Relaxed structures: P-43m Cu3VS4(100) on P4/nmm WO3(001)

2 cells of Cu3VS4(100) on 2 of WO3(001), with [011] along [110]; the film is strained by −0.7% and −0.7% in the plane and +0.4% along its normal. The learned potential PET-MAD placed the film on the substrate, for up to three pairs of terminations. DFT then relaxed up to 6 Å on each side of the interface, with the rest of the substrate held and the rest of the film rigid, and the same atoms of each slab alone.

The interface (30 Cu, 72 O, 40 S, 10 V and 24 W atoms), relaxed in r2SCAN+rVV10:
176
Lattice="5.3025 5.3025 0 -5.3025 5.3025 0 0 0 64" pbc="T T F"
O 0 2.65 6.657
O 0 7.953 6.657
W 0.006 2.653 8.342
W 0.006 7.955 8.342
O -3.957 4.006 8.607
O -1.36 3.998 8.607
O 1.346 4.006 8.607
O 3.942 3.998 8.607
O -3.952 6.601 8.617
O -1.353 6.601 8.619
O 1.351 6.601 8.617
O 3.949 6.601 8.619
W -2.647 5.304 9.033
W 2.656 5.304 9.033
O -0.003 2.655 10.665
O -0.003 7.958 10.665
O -2.65 5.3 10.751
O 2.653 5.3 10.751
W 0 2.651 12.42
W 0 7.954 12.42
O -1.326 1.326 12.676
O 1.326 1.326 12.676
O -3.977 3.977 12.676
O -1.326 3.977 12.676
O 1.326 3.977 12.676
O 3.977 3.977 12.676
O -1.326 6.628 12.676
O 1.326 6.628 12.676
W -2.651 5.303 12.933
W 2.651 5.303 12.933
O 0 2.651 14.587
O 0 7.954 14.587
O -2.651 5.303 14.686
O 2.651 5.303 14.686
W 0 2.651 16.34
W 0 7.954 16.34
O -1.326 1.326 16.597
O 1.326 1.326 16.597
O -3.977 3.977 16.597
O -1.326 3.977 16.597
O 1.326 3.977 16.597
O 3.977 3.977 16.597
O -1.326 6.628 16.597
O 1.326 6.628 16.597
W -2.651 5.303 16.853
W 2.651 5.303 16.853
O 0 2.651 18.507
O 0 7.954 18.507
O -2.651 5.303 18.606
O 2.651 5.303 18.606
W 0 2.651 20.26
W 0 7.954 20.26
O -1.326 1.326 20.517
O 1.326 1.326 20.517
O -3.977 3.977 20.517
O -1.326 3.977 20.517
O 1.326 3.977 20.517
O 3.977 3.977 20.517
O -1.326 6.628 20.517
O 1.326 6.628 20.517
W -2.651 5.303 20.773
W 2.651 5.303 20.773
O 0 2.651 22.428
O 0 7.954 22.428
O -2.651 5.303 22.527
O 2.651 5.303 22.527
W 0 2.651 24.181
W 0 7.954 24.181
O -1.326 1.326 24.437
O 1.326 1.326 24.437
O -3.977 3.977 24.437
O -1.326 3.977 24.437
O 1.326 3.977 24.437
O 3.977 3.977 24.437
O -1.326 6.628 24.437
O 1.326 6.628 24.437
W -2.66 5.311 24.716
W 2.652 5.302 24.723
O 0.119 2.534 26.375
O -0.021 7.973 26.357
O -2.694 5.346 26.474
O 2.646 5.308 26.466
W 0.04 2.618 28.097
W -0.037 7.985 28.081
O -1.272 3.942 28.412
O -1.339 6.656 28.446
O 1.314 9.275 28.449
O -1.323 1.369 28.481
O 1.304 3.961 28.475
O 1.263 6.677 28.517
O -1.302 9.274 28.516
W -2.579 5.226 28.715
O 1.264 1.373 28.798
W 2.616 5.346 28.774
O -2.552 5.203 30.425
O 2.628 5.329 30.459
Cu 1.239 1.408 30.821
S -0.129 0.236 32.132
S 2.413 2.779 32.129
S -0.099 5.563 32.113
S 2.39 8.053 32.114
Cu -1.516 1.531 33.394
V 1.14 1.51 33.414
Cu -4.127 4.15 33.394
Cu 1.119 4.166 33.393
Cu -1.5 6.779 33.392
V 1.143 6.81 33.363
S -0.134 2.785 34.685
S -2.89 5.541 34.686
S 2.416 5.536 34.668
S -0.134 8.087 34.667
Cu 1.139 1.513 36.077
Cu 1.141 6.813 36.062
S -0.127 0.238 37.466
S 2.41 2.78 37.468
S -0.127 5.541 37.466
S 2.41 8.082 37.468
V 1.142 1.508 38.748
Cu -1.509 6.808 38.748
V 1.142 6.811 38.748
Cu 3.794 6.808 38.748
Cu 1.137 4.159 38.752
Cu 1.137 9.461 38.752
S -0.131 2.774 40.031
S -2.893 5.54 40.032
S 2.409 5.54 40.032
S -0.131 8.077 40.031
Cu 1.142 1.508 41.43
Cu 1.142 6.811 41.43
S -0.127 0.238 42.831
S 2.41 2.78 42.832
S -0.127 5.541 42.831
S 2.41 8.082 42.832
V 1.142 1.508 44.112
Cu 1.137 4.159 44.116
Cu -1.509 6.808 44.113
V 1.142 6.811 44.112
Cu 3.794 6.808 44.113
Cu 1.137 9.461 44.116
S -0.131 2.774 45.395
S -2.893 5.54 45.396
S 2.409 5.54 45.396
S -0.131 8.077 45.395
Cu 1.142 1.508 46.794
Cu 1.142 6.811 46.794
S -0.127 0.238 48.195
S 2.41 2.78 48.196
S -0.127 5.541 48.195
S 2.41 8.082 48.196
V 1.142 1.508 49.476
Cu 1.137 4.159 49.48
Cu -1.509 6.808 49.477
V 1.142 6.811 49.476
Cu 3.794 6.808 49.477
Cu 1.137 9.461 49.48
S -0.131 2.774 50.76
S -2.893 5.54 50.76
S 2.409 5.54 50.76
S -0.131 8.077 50.76
Cu 1.141 6.812 52.139
Cu 1.145 1.512 52.175
S -0.125 5.545 53.543
S 2.41 8.081 53.539
S -0.123 0.239 53.583
S 2.413 2.779 53.58
Cu -1.498 1.554 54.842
Cu -4.117 4.167 54.849
Cu 1.103 4.153 54.846
Cu -1.513 6.778 54.845
V 1.147 6.811 54.79
V 1.146 1.508 54.894
S -0.102 2.753 56.15
S 2.441 5.516 56.115
S -2.909 5.564 56.149
S -0.15 8.106 56.116
Cu 1.142 6.807 57.278

The strained slab of P-43m Cu3VS4(100) alone (30 Cu, 40 S and 10 V atoms), relaxed in r2SCAN+rVV10:
80
Lattice="5.3025 5.3025 0 -5.3025 5.3025 0 0 0 40.32" pbc="T T F"
Cu 1.143 1.508 7.003
S -0.11 5.558 8.136
S 2.398 8.065 8.136
S -0.15 0.214 8.165
S 2.437 2.802 8.165
Cu -1.514 1.548 9.435
Cu -4.12 4.153 9.435
Cu 1.105 4.168 9.435
Cu -1.5 6.772 9.436
V 1.144 6.811 9.385
V 1.144 1.509 9.485
S -0.129 2.781 10.737
S -2.886 5.539 10.737
S 2.414 5.541 10.698
S -0.127 8.082 10.698
Cu 1.147 1.513 12.129
Cu 1.147 6.815 12.1
S -0.123 0.243 13.513
S 2.414 2.784 13.515
S -0.123 5.545 13.513
S 2.414 8.087 13.515
Cu -1.505 1.51 14.795
V 1.146 1.512 14.795
Cu -4.161 4.163 14.799
Cu 1.141 4.163 14.799
Cu -1.505 6.813 14.795
V 1.146 6.815 14.795
S -0.126 2.779 16.078
S -2.889 5.545 16.079
S 2.413 5.545 16.079
S -0.126 8.081 16.078
Cu 1.146 1.512 17.477
Cu 1.146 6.815 17.477
S -0.123 0.243 18.877
S 2.414 2.784 18.879
S -0.123 5.545 18.877
S 2.414 8.087 18.879
Cu -1.505 1.51 20.159
V 1.146 1.512 20.159
Cu -4.161 4.163 20.163
Cu 1.141 4.163 20.163
Cu -1.505 6.813 20.159
V 1.146 6.815 20.159
S -0.126 2.779 21.442
S -2.889 5.545 21.443
S 2.413 5.545 21.443
S -0.126 8.081 21.442
Cu 1.146 1.512 22.841
Cu 1.146 6.815 22.841
S -0.123 0.243 24.242
S 2.414 2.784 24.243
S -0.123 5.545 24.242
S 2.414 8.087 24.243
Cu -1.505 1.51 25.524
V 1.146 1.512 25.523
Cu -4.161 4.163 25.527
Cu 1.141 4.163 25.527
Cu -1.505 6.813 25.524
V 1.146 6.815 25.523
S -0.126 2.779 26.806
S -2.889 5.545 26.807
S 2.413 5.545 26.807
S -0.126 8.081 26.806
Cu 1.149 1.516 28.222
Cu 1.145 6.817 28.186
S -0.119 0.244 29.63
S 2.417 2.783 29.627
S -0.12 5.549 29.589
S 2.415 8.085 29.586
V 1.151 6.816 30.837
V 1.15 1.513 30.941
Cu -1.494 1.558 30.889
Cu -4.113 4.171 30.896
Cu 1.107 4.158 30.893
Cu -1.509 6.782 30.892
S -0.097 2.757 32.196
S 2.445 5.521 32.162
S -2.905 5.568 32.196
S -0.145 8.111 32.163
Cu 1.146 6.811 33.325
